Relaxed point defects in Rb2Zn3S4 (Ibam)

Each is one defect in a periodic cell, named by the atoms that it adds and removes. Nearby atoms may have rearranged, and its site needn't be the most stable one. Unless it was free, the lattice is the bulk crystal's, which may come from another functional.

P in place of one S atom (PRb12S23Zn18, charge -1), relaxed in r2SCAN+rVV10:
54
Lattice="0 11.0285 0 8.5527 5.5143 -6.7001 -8.5527 5.5143 -6.7001" pbc="T T T"
P 1.305 15.11 -11.482
S 1.582 9.57 -11.368
S -1.622 12.462 -11.363
S -1.296 18.024 -11.376
Zn 0.091 13.578 -10.18
Zn 2.832 14.148 -10.102
Zn 0.079 16.495 -10.113
Zn -2.868 19.025 -10.053
Zn -0.015 8.538 -10.046
Zn -2.876 11.02 -10.038
Zn 2.85 11.048 -10.023
Zn -2.822 14.059 -10.018
Zn 2.841 19.022 -10.021
S -1.604 9.564 -8.701
S 4.137 9.57 -8.691
S -4.153 12.472 -8.693
S 1.563 12.456 -8.695
S -1.297 15.117 -8.687
S 4.473 15.06 -8.686
S -4.455 18.004 -8.718
S 1.248 18.036 -8.679
Rb -1.32 12.368 -6.753
Rb 1.516 15.207 -6.766
Rb -7.217 6.834 -6.69
Rb -1.537 6.842 -6.714
Rb 4.178 6.842 -6.7
Rb -4.375 9.687 -6.69
Rb 1.316 9.707 -6.702
Rb 7.035 9.695 -6.669
Rb 4.377 12.349 -6.705
Rb -7.033 12.382 -6.703
Rb -4.18 15.205 -6.694
Rb 7.237 15.219 -6.677
S -1.27 4.051 -4.696
S 4.403 4.064 -4.699
S -4.38 6.914 -4.679
S 1.27 6.978 -4.697
S -1.577 9.578 -4.687
S 4.127 9.561 -4.672
S -4.115 12.496 -4.66
S 1.569 12.472 -4.702
Zn 2.836 3.035 -3.371
Zn 0.002 5.512 -3.365
Zn -0.005 8.55 -3.351
Zn 2.847 11.026 -3.359
Zn -0.004 13.504 -3.359
Zn -2.845 3.04 -3.338
Zn -2.856 7.979 -3.345
Zn 2.851 7.99 -3.347
Zn -2.851 11.024 -3.334
S 1.265 4.055 -2.043
S -1.258 6.964 -2.013
S 1.572 9.578 -2.016
S -1.568 12.482 -2.003

P in place of one S atom (PRb12S23Zn18, charge +1), loosely relaxed in r2SCAN+rVV10:
54
Lattice="0 11.0285 0 8.5527 5.5143 -6.7001 -8.5527 5.5143 -6.7001" pbc="T T T"
S -1.455 18.034 -11.522
S 1.572 9.527 -11.427
S -1.395 12.613 -11.302
P 1.462 15.746 -10.894
Zn -0.021 19.438 -10.26
Zn -0.711 16.402 -10.201
Zn 2.899 18.975 -10.231
Zn -2.682 11.036 -10.042
Zn 2.764 11.03 -10.021
Zn -2.872 14.008 -10.021
Zn -2.907 19.069 -10.028
Zn 0.084 13.755 -9.885
Zn 2.848 14.117 -9.905
S 1.47 17.332 -9.312
S -1.419 9.447 -8.752
S 3.996 9.461 -8.745
S -4.095 12.414 -8.74
S -4.428 18.014 -8.679
S 1.559 12.487 -8.632
S 4.513 15.092 -8.629
S -1.45 15.105 -8.539
Rb 6.958 9.707 -6.806
Rb -7.019 12.4 -6.836
Rb -7.222 6.826 -6.723
Rb 4.258 6.833 -6.661
Rb -4.339 9.705 -6.7
Rb -1.284 12.321 -6.69
Rb 4.328 12.37 -6.723
Rb -4.237 15.206 -6.675
Rb 7.255 15.25 -6.746
Rb -1.605 6.838 -6.607
Rb 1.342 9.721 -6.641
Rb 1.543 15.203 -6.634
S -4.013 12.472 -4.772
S -1.27 4.056 -4.663
S 1.285 6.962 -4.73
S -1.581 9.559 -4.694
S 4.166 9.576 -4.686
S 1.621 12.524 -4.658
S 4.473 4.134 -4.646
S -4.549 7.033 -4.627
Zn -2.855 3.021 -3.351
Zn 0.012 5.514 -3.356
Zn 2.885 7.967 -3.386
Zn 0.01 8.544 -3.372
Zn 2.891 11.045 -3.354
Zn 2.874 3.086 -3.319
Zn -2.871 8.005 -3.339
Zn -2.84 11.018 -3.346
Zn 0.012 13.512 -3.335
S 1.614 9.561 -2.061
S 1.272 4.069 -1.972
S -1.271 6.97 -2.044
S -1.575 12.486 -2.011

P in place of one S atom (PRb12S23Zn18, charge +3), loosely relaxed in r2SCAN+rVV10:
54
Lattice="0 11.0285 0 8.5527 5.5143 -6.7001 -8.5527 5.5143 -6.7001" pbc="T T T"
S 1.654 9.575 -11.474
S -1.305 18.183 -11.534
S -1.48 12.456 -11.437
P 2.016 16.222 -10.518
Zn -0.142 8.849 -10.378
Zn -0.351 16.685 -10.224
Zn -2.84 11.035 -10.058
Zn 2.835 11.127 -10.123
Zn -2.867 14.055 -10.142
Zn -2.897 19.057 -10.066
Zn 2.809 19.145 -10.079
Zn -0.134 13.196 -9.819
Zn 2.917 14.159 -9.788
S -1.188 15.077 -8.89
S 4.032 9.578 -8.783
S 1.531 17.538 -8.849
S -4.393 17.92 -8.771
S -1.478 9.555 -8.741
S -4.053 12.527 -8.729
S 1.618 12.51 -8.669
S 4.62 14.966 -8.469
Rb -4.3 9.607 -6.961
Rb -7.102 12.374 -6.94
Rb 7.33 15.278 -6.866
Rb -7.215 6.795 -6.827
Rb -4.172 15.234 -6.772
Rb -1.541 6.829 -6.686
Rb 4.233 6.792 -6.659
Rb 1.318 9.669 -6.672
Rb 7.028 9.714 -6.66
Rb -1.352 12.296 -6.616
Rb 4.385 12.327 -6.645
Rb 1.564 15.132 -6.58
S -1.323 4.014 -4.782
S 4.134 9.532 -4.779
S 1.274 6.931 -4.745
S -4.603 7.178 -4.701
S -1.643 9.556 -4.695
S 1.586 12.444 -4.709
S 4.417 4.088 -4.636
S -4.823 11.783 -4.558
Zn 2.836 2.986 -3.354
Zn 0.023 5.466 -3.416
Zn -2.874 7.951 -3.356
Zn 2.865 7.956 -3.414
Zn -0.025 8.494 -3.412
Zn 2.871 10.974 -3.419
Zn -0.003 13.439 -3.411
Zn -2.912 10.894 -3.265
Zn -2.69 3.378 -3.14
S -1.301 6.861 -2.101
S 1.582 9.534 -2.104
S -1.727 12.548 -2.147
S 1.213 3.983 -2.029

P in place of one S atom (PRb12S23Zn18, atomic moments summing to 0.5 μB), relaxed in r2SCAN+rVV10:
54
Lattice="0 11.0285 0 8.5527 5.5143 -6.7001 -8.5527 5.5143 -6.7001" pbc="T T T"
S 1.57 9.553 -11.396
P 1.371 15.228 -11.374
S -1.334 18.028 -11.413
S -1.486 12.556 -11.347
Zn -0.02 8.533 -10.074
Zn -2.802 11.061 -10.053
Zn 2.846 13.977 -10.085
Zn -0.145 16.516 -10.091
Zn 2.835 18.996 -10.065
Zn 2.829 10.998 -10.034
Zn 0.082 13.639 -9.98
Zn -2.843 14.072 -10.04
Zn -2.876 19.052 -10.049
S 1.241 17.935 -8.777
S 4.102 9.533 -8.704
S -1.567 9.575 -8.72
S 1.576 12.431 -8.664
S -4.116 12.483 -8.72
S 4.41 15.06 -8.738
S -4.438 18.008 -8.715
S -1.337 15.113 -8.644
Rb -7.021 12.421 -6.772
Rb -7.202 6.82 -6.7
Rb -1.526 6.845 -6.694
Rb 4.186 6.836 -6.691
Rb -4.323 9.695 -6.727
Rb 1.319 9.669 -6.701
Rb 6.989 9.717 -6.733
Rb -1.312 12.353 -6.703
Rb 4.363 12.366 -6.7
Rb -4.182 15.196 -6.702
Rb 1.527 15.208 -6.716
Rb 7.223 15.23 -6.705
S -1.272 4.052 -4.673
S 4.433 4.104 -4.683
S -4.401 6.896 -4.678
S 1.274 6.963 -4.689
S -1.579 9.563 -4.69
S 4.131 9.574 -4.689
S -4.121 12.477 -4.694
S 1.589 12.5 -4.688
Zn 2.85 3.056 -3.35
Zn -2.849 7.977 -3.353
Zn 2.861 7.992 -3.361
Zn 0.003 8.549 -3.356
Zn -2.859 11.016 -3.354
Zn 2.856 11.036 -3.361
Zn -2.857 3.024 -3.347
Zn 0.002 5.51 -3.343
Zn 0 13.501 -3.345
S 1.264 4.052 -1.996
S -1.265 6.975 -2.01
S 1.584 9.58 -2.031
S -1.581 12.468 -2.012

P in place of one S atom (PRb12S23Zn18, charge +2, atomic moments summing to 0.5 μB), relaxed in r2SCAN+rVV10:
54
Lattice="0 11.0285 0 8.5527 5.5143 -6.7001 -8.5527 5.5143 -6.7001" pbc="T T T"
S -1.397 18.122 -11.487
S 1.603 9.544 -11.419
S -1.477 12.535 -11.378
P 1.601 15.866 -10.674
Zn -0.148 8.718 -10.319
Zn -0.609 16.49 -10.221
Zn 2.908 19.022 -10.191
Zn 2.855 11.034 -10.056
Zn -2.92 14.032 -10.093
Zn -2.826 11.04 -10.048
Zn -2.932 19.08 -10.017
Zn 2.955 14.104 -9.905
Zn -0.148 13.323 -9.751
S 1.57 17.355 -9.153
S -1.489 9.547 -8.718
S 4.026 9.493 -8.742
S -4.113 12.475 -8.742
S 1.618 12.523 -8.682
S -1.353 15.048 -8.683
S -4.416 17.975 -8.688
S 4.572 15.063 -8.6
Rb -7.216 6.811 -6.754
Rb 6.935 9.709 -6.818
Rb -7.029 12.408 -6.831
Rb 7.271 15.26 -6.81
Rb 4.225 6.814 -6.682
Rb -4.314 9.698 -6.747
Rb 1.331 9.72 -6.657
Rb 4.36 12.375 -6.694
Rb -4.19 15.195 -6.706
Rb -1.578 6.825 -6.637
Rb -1.315 12.325 -6.59
Rb 1.546 15.163 -6.592
S -4.068 12.436 -4.755
S -1.279 4.052 -4.678
S 1.273 6.951 -4.744
S -4.522 7.051 -4.667
S -1.58 9.547 -4.699
S 4.136 9.587 -4.735
S 1.601 12.501 -4.66
S 4.422 4.102 -4.647
Zn -2.85 3.011 -3.357
Zn 0.015 5.503 -3.36
Zn 2.851 7.98 -3.408
Zn 0.013 8.533 -3.379
Zn 2.87 11.024 -3.362
Zn 2.843 3.043 -3.301
Zn -2.834 7.983 -3.348
Zn -2.827 11.003 -3.341
Zn 0.009 13.512 -3.334
S 1.604 9.553 -2.054
S 1.263 4.061 -1.958
S -1.258 6.95 -2.039
S -1.586 12.495 -2.02
